Relaxed structures: Pa-3 RuS2(100) on F-43m InP(100)

1 cell of RuS2(100) on 2 of InP(100), with [001] along [001]; the film is strained by +4.8% and +4.8% in the plane and −1.5% along its normal. The learned potential PET-MAD placed the film on the substrate, for up to three pairs of terminations. DFT then relaxed up to 6 Å on each side of the interface, with the rest of the substrate held and the rest of the film rigid, and the same atoms of each slab alone.

The interface (16 In, 16 P, 16 Ru and 32 S atoms), relaxed in r2SCAN+rVV10:
80
Lattice="4.162 4.162 0 -4.162 4.162 0 0 0 57.6" pbc="T T F"
In -0.001 0.005 7.125
P 0.001 2.387 7.332
P 0.001 5.946 7.33
In -2.08 6.242 8.885
In 2.078 6.242 8.886
P -2.088 4.161 10.373
P 2.088 4.16 10.374
In 0 0 11.837
In 0 4.162 11.837
P 0 2.081 13.308
P 0 6.243 13.308
In -2.081 2.081 14.78
In 2.081 2.081 14.78
P -2.081 4.162 16.251
P 2.081 4.162 16.251
In 0 0 17.723
In 0 4.162 17.723
P 0 2.081 19.194
P 0 6.243 19.194
In -2.081 2.081 20.666
In 2.081 2.081 20.666
P -2.081 4.162 22.137
P 2.081 4.162 22.137
In 0 0 23.609
In 0 4.162 23.609
P 0.015 2.089 25.071
P -0.049 6.232 25.094
In -2.077 2.105 26.509
In 2.035 2.11 26.644
P 2.542 4.235 28.043
P -2.223 4.102 28.087
In 0.137 4.342 28.426
S 0.582 1.848 29.988
S -0.326 6.907 29.983
Ru -2.562 3.929 30.536
Ru 1.77 3.826 30.558
S -1.293 1.864 31.113
S -0.341 5.065 31.2
S 1.722 3.001 32.732
S -3.369 3.935 32.723
Ru -0.361 1.863 33.334
Ru -0.346 6.013 33.357
S 1.722 4.889 33.949
S -1.496 3.929 33.95
S 0.574 1.85 35.505
S -0.363 6.956 35.507
Ru -2.444 3.937 36.111
Ru 1.718 3.939 36.11
S -1.294 1.859 36.716
S -0.363 5.088 36.717
S 1.717 3.004 38.27
S -3.374 3.941 38.274
Ru -0.363 1.854 38.879
Ru -0.36 6.02 38.88
S -1.504 3.932 39.485
S 1.715 4.87 39.482
S 0.574 1.85 41.039
S -0.363 6.956 41.04
Ru -2.444 3.937 41.645
Ru 1.718 3.939 41.644
S -1.294 1.859 42.249
S -0.363 5.088 42.251
S 1.717 3.004 43.804
S -3.374 3.941 43.807
Ru -0.363 1.854 44.413
Ru -0.36 6.02 44.413
S -1.504 3.932 45.018
S 1.715 4.87 45.016
S 0.6 1.856 46.568
S -0.36 6.979 46.568
Ru -2.428 3.938 47.174
Ru 1.724 3.948 47.173
S -1.3 1.848 47.778
S -0.37 5.075 47.775
S 1.689 2.962 49.406
S -3.415 3.901 49.406
Ru -0.489 1.836 49.84
Ru -0.376 5.885 49.838
S -1.466 3.895 50.476
S 1.681 4.91 50.48

The strained slab of Pa-3 RuS2(100) alone (16 Ru and 32 S atoms), relaxed in r2SCAN+rVV10:
48
Lattice="4.162 4.162 0 -4.162 4.162 0 0 0 33.6" pbc="T T F"
S 0.618 1.812 6.569
S -0.401 6.994 6.569
Ru 1.699 3.774 7.215
Ru -2.602 3.912 7.215
S -1.347 1.813 7.661
S -0.401 5.028 7.661
S 1.718 2.981 9.274
S -3.394 3.931 9.274
Ru -0.372 1.846 9.883
Ru -0.366 6.004 9.884
S -1.499 3.918 10.497
S 1.705 4.877 10.497
S 0.564 1.836 12.043
S -0.372 6.942 12.045
Ru -2.454 3.923 12.649
Ru 1.708 3.925 12.648
S -1.304 1.845 13.254
S -0.373 5.074 13.255
S 1.707 2.989 14.808
S -3.384 3.927 14.812
Ru -0.373 1.839 15.417
Ru -0.37 6.006 15.418
S -1.514 3.918 16.023
S 1.705 4.856 16.02
S 0.564 1.836 17.577
S -0.372 6.942 17.578
Ru -2.454 3.923 18.183
Ru 1.708 3.925 18.182
S -1.304 1.845 18.787
S -0.373 5.074 18.789
S 1.707 2.989 20.342
S -3.384 3.927 20.345
Ru -0.373 1.839 20.951
Ru -0.37 6.006 20.951
S -1.514 3.918 21.556
S 1.705 4.856 21.554
S 0.59 1.842 23.107
S -0.369 6.965 23.106
Ru -2.438 3.924 23.712
Ru 1.714 3.933 23.711
S -1.31 1.833 24.316
S -0.38 5.061 24.313
S 1.679 2.947 25.944
S -3.425 3.887 25.944
Ru -0.499 1.822 26.378
Ru -0.386 5.871 26.376
S -1.476 3.881 27.014
S 1.671 4.896 27.018

The interface (16 In, 16 P, 16 Ru and 32 S atoms), relaxed in r2SCAN+rVV10:
80
Lattice="4.162 4.162 0 -4.162 4.162 0 0 0 60.48" pbc="T T F"
P 0.004 6.188 7.603
In -1.606 6.25 9.426
In 1.603 6.253 9.436
P -2.086 4.17 10.837
P 2.081 4.167 10.834
In -0.003 0.025 12.333
In -0.002 4.137 12.328
P 0 2.081 13.797
P 0 6.243 13.797
In -2.081 2.081 15.268
In 2.081 2.081 15.268
P -2.081 4.162 16.74
P 2.081 4.162 16.74
In 0 0 18.212
In 0 4.162 18.212
P 0 2.081 19.683
P 0 6.243 19.683
In -2.081 2.081 21.154
In 2.081 2.081 21.154
P -2.081 4.162 22.626
P 2.081 4.162 22.626
In 0 0 24.098
In 0 4.162 24.098
P 0 2.081 25.569
P 0 6.243 25.569
In -2.068 2.078 27.041
In 2.066 2.091 27.049
P -2.14 4.157 28.505
P 2.128 4.168 28.528
In -0.011 4.254 29.871
In 0.012 8.275 30.114
P -0.044 2.24 31.337
S -0.082 6.049 31.587
S -2.761 4.299 32.411
Ru 1.951 2.313 32.908
Ru -1.764 2.337 32.983
S 3.28 4.333 33.537
S 0.106 3.377 33.678
S -2.008 5.535 35.067
S 1.195 6.45 35.077
Ru 0.047 0.194 35.703
Ru 0.061 4.413 35.697
S -1.106 2.289 36.333
S 2.15 3.245 36.322
S -3.171 4.389 37.883
S 0.054 5.333 37.885
Ru -2.027 2.314 38.489
Ru 2.135 2.316 38.488
S 0.054 3.465 39.095
S 3.285 4.398 39.094
S -2.028 5.543 40.648
S 1.205 6.48 40.652
Ru 0.055 0.231 41.257
Ru 0.057 4.397 41.258
S -1.087 2.309 41.863
S 2.132 3.247 41.86
S -3.171 4.389 43.417
S 0.054 5.333 43.418
Ru -2.027 2.314 44.023
Ru 2.135 2.316 44.022
S 0.054 3.465 44.629
S 3.285 4.398 44.627
S -2.028 5.543 46.182
S 1.205 6.48 46.185
Ru 0.055 0.231 46.791
Ru 0.057 4.397 46.791
S -1.087 2.309 47.396
S 2.132 3.247 47.394
S -3.145 4.395 48.947
S 0.057 5.356 48.946
Ru -2.011 2.315 49.552
Ru 2.141 2.325 49.551
S 0.047 3.452 50.153
S 3.279 4.386 50.156
S -2.056 5.501 51.784
S 1.165 6.44 51.784
Ru -0.072 0.213 52.218
Ru 0.041 4.262 52.216
S -1.049 2.272 52.854
S 2.098 3.287 52.858
